Relaxed surfaces of Fe2Si (P-3m1)

Miller indices refer to the conventional cell with roughly a = 4.0 Å, c = 5.0 Å. A slab's termination, or an adsorbate's site, needn't be the most stable one. Unless it was free, the lattice is the bulk crystal's, which may come from another functional.

A (0001) slab with H added as an adsorbate (Fe32HSi16, net moment 0.4 μB), relaxed in RPBE with the first 26 atoms held:
49
Lattice="3.954 6.8485 0 -3.954 6.8485 0 0 0 23.9081" pbc="T T F"
Fe 0 6.846 6.025
Fe 0 13.694 6.025
Si -1.977 5.623 6.721
Si 1.977 5.623 6.721
Si 0 2.327 6.778
Si 0 9.176 6.778
Fe 0 4.597 7.417
Fe -1.977 7.934 7.37
Fe 1.977 7.934 7.37
Fe 0 11.446 7.417
Fe -1.977 10.254 8.095
Fe 1.977 10.254 8.095
Fe 0 0.007 8.361
Fe 0 6.856 8.361
Fe 0 2.294 9.164
Fe -1.977 5.692 9.176
Fe 1.977 5.692 9.176
Fe 0 9.143 9.164
Si 0 4.572 9.817
Si -1.977 7.982 9.809
Si 1.977 7.982 9.809
Si 0 11.421 9.817
Fe -1.977 10.261 10.623
Fe 1.977 10.261 10.623
Fe 0 0.011 10.785
Fe 0 6.86 10.785
Si 0 2.291 11.615
Si -1.981 5.696 11.588
Si 1.981 5.696 11.588
Si 0 9.147 11.597
Fe 0 4.571 12.235
Fe -1.982 7.981 12.242
Fe 1.982 7.981 12.242
Fe 0 11.432 12.244
Fe -1.975 10.26 13.056
Fe 1.975 10.26 13.056
Fe 0 0.039 13.325
Fe 0 6.873 13.27
Fe -1.991 5.678 13.983
Fe 1.991 5.678 13.983
Fe 0 9.176 14.034
Fe 0 2.357 14.208
Si 0 4.763 14.646
Si -1.926 7.921 14.607
Si 1.926 7.921 14.607
Si 0 11.462 14.69
Fe -1.907 3.412 15.392
Fe 1.907 3.412 15.392
H 0 2.677 15.812

A (0001) slab with H added as an adsorbate (Fe32HSi16, net moment 0.3 μB), relaxed in RPBE with the first 26 atoms held:
49
Lattice="3.954 6.8485 0 -3.954 6.8485 0 0 0 23.9081" pbc="T T F"
Fe 0 6.846 6.025
Fe 0 13.694 6.025
Si -1.977 5.623 6.721
Si 1.977 5.623 6.721
Si 0 2.327 6.778
Si 0 9.176 6.778
Fe 0 4.597 7.417
Fe -1.977 7.934 7.37
Fe 1.977 7.934 7.37
Fe 0 11.446 7.417
Fe -1.977 10.254 8.095
Fe 1.977 10.254 8.095
Fe 0 0.007 8.361
Fe 0 6.856 8.361
Fe 0 2.294 9.164
Fe -1.977 5.692 9.176
Fe 1.977 5.692 9.176
Fe 0 9.143 9.164
Si 0 4.572 9.817
Si -1.977 7.982 9.809
Si 1.977 7.982 9.809
Si 0 11.421 9.817
Fe -1.977 10.261 10.623
Fe 1.977 10.261 10.623
Fe 0 0.011 10.785
Fe 0 6.86 10.785
Si 0.001 2.289 11.59
Si -1.977 5.707 11.603
Si 1.978 5.701 11.588
Si 0 9.138 11.589
Fe 0.003 4.581 12.232
Fe 1.977 7.973 12.243
Fe -0.002 11.43 12.233
Fe -1.976 7.985 12.255
Fe 1.978 10.268 13.035
Fe 1.977 3.424 13.055
Fe 0.011 0.021 13.322
Fe -0.01 6.869 13.324
Fe -0.001 2.335 14.032
Fe -1.976 5.666 14.015
Fe 1.978 5.684 13.974
Fe 0.003 9.183 14.031
Si 1.978 7.934 14.625
Si 0.03 4.644 14.688
Si -1.977 7.913 14.672
Si -0.029 11.492 14.687
Fe -1.976 3.432 15.366
Fe -1.976 10.17 15.418
H -1.969 8.673 16.232

A (0001) slab with Cl added as an adsorbate (ClFe32Si16, net moment 0.4 μB), relaxed in RPBE with the first 26 atoms held:
49
Lattice="3.954 6.8485 0 -3.954 6.8485 0 0 0 23.9081" pbc="T T F"
Fe 0 6.846 6.025
Fe 0 13.694 6.025
Si -1.977 5.623 6.721
Si 1.977 5.623 6.721
Si 0 2.327 6.778
Si 0 9.176 6.778
Fe 0 4.597 7.417
Fe -1.977 7.934 7.37
Fe 1.977 7.934 7.37
Fe 0 11.446 7.417
Fe -1.977 10.254 8.095
Fe 1.977 10.254 8.095
Fe 0 0.007 8.361
Fe 0 6.856 8.361
Fe 0 2.294 9.164
Fe -1.977 5.692 9.176
Fe 1.977 5.692 9.176
Fe 0 9.143 9.164
Si 0 4.572 9.817
Si -1.977 7.982 9.809
Si 1.977 7.982 9.809
Si 0 11.421 9.817
Fe -1.977 10.261 10.623
Fe 1.977 10.261 10.623
Fe 0 0.011 10.785
Fe 0 6.86 10.785
Si 0 2.291 11.588
Si -1.977 5.7 11.592
Si 1.977 5.701 11.58
Si 0 9.14 11.588
Fe 0.005 4.578 12.227
Fe -1.977 7.984 12.237
Fe 1.977 7.98 12.232
Fe -0.005 11.426 12.227
Fe 1.977 10.266 13.045
Fe -1.977 10.263 13.076
Fe 0.001 0.019 13.307
Fe -0.001 6.868 13.307
Fe -0.001 2.34 14.029
Fe -1.977 5.672 13.991
Fe 1.977 5.672 13.976
Fe 0.001 9.188 14.029
Si 1.977 7.945 14.617
Si -1.977 7.96 14.613
Si 0.015 4.638 14.664
Si -0.015 11.487 14.664
Fe -1.977 3.437 15.398
Fe -1.977 10.267 15.548
Cl -1.978 10.265 17.71

A (0001) slab with Cl added as an adsorbate (ClFe32Si16), relaxed in RPBE with the first 26 atoms held:
49
Lattice="3.954 6.8485 0 -3.954 6.8485 0 0 0 23.9081" pbc="T T F"
Fe 0 6.846 6.025
Fe 0 13.694 6.025
Si -1.977 5.623 6.721
Si 1.977 5.623 6.721
Si 0 2.327 6.778
Si 0 9.176 6.778
Fe 0 4.597 7.417
Fe -1.977 7.934 7.37
Fe 1.977 7.934 7.37
Fe 0 11.446 7.417
Fe -1.977 10.254 8.095
Fe 1.977 10.254 8.095
Fe 0 0.007 8.361
Fe 0 6.856 8.361
Fe 0 2.294 9.164
Fe -1.977 5.692 9.176
Fe 1.977 5.692 9.176
Fe 0 9.143 9.164
Si 0 4.572 9.817
Si -1.977 7.982 9.809
Si 1.977 7.982 9.809
Si 0 11.421 9.817
Fe -1.977 10.261 10.623
Fe 1.977 10.261 10.623
Fe 0 0.011 10.785
Fe 0 6.86 10.785
Si 0 2.29 11.568
Si -1.982 5.696 11.589
Si 1.982 5.696 11.589
Si 0 9.146 11.6
Fe 0 4.569 12.197
Fe -1.977 7.983 12.229
Fe 1.977 7.983 12.229
Fe 0 11.424 12.24
Fe -1.963 10.262 13.092
Fe 1.963 10.262 13.092
Fe 0 0.016 13.298
Fe 0 6.874 13.293
Fe 0 2.343 13.983
Fe -1.998 5.674 13.979
Fe 1.998 5.674 13.979
Fe 0 9.166 14.051
Si 0 4.711 14.553
Si -1.97 7.947 14.604
Si 1.97 7.947 14.604
Si 0 11.422 14.711
Fe -1.783 3.413 15.518
Fe 1.783 3.413 15.518
Cl 0 3.377 17.257
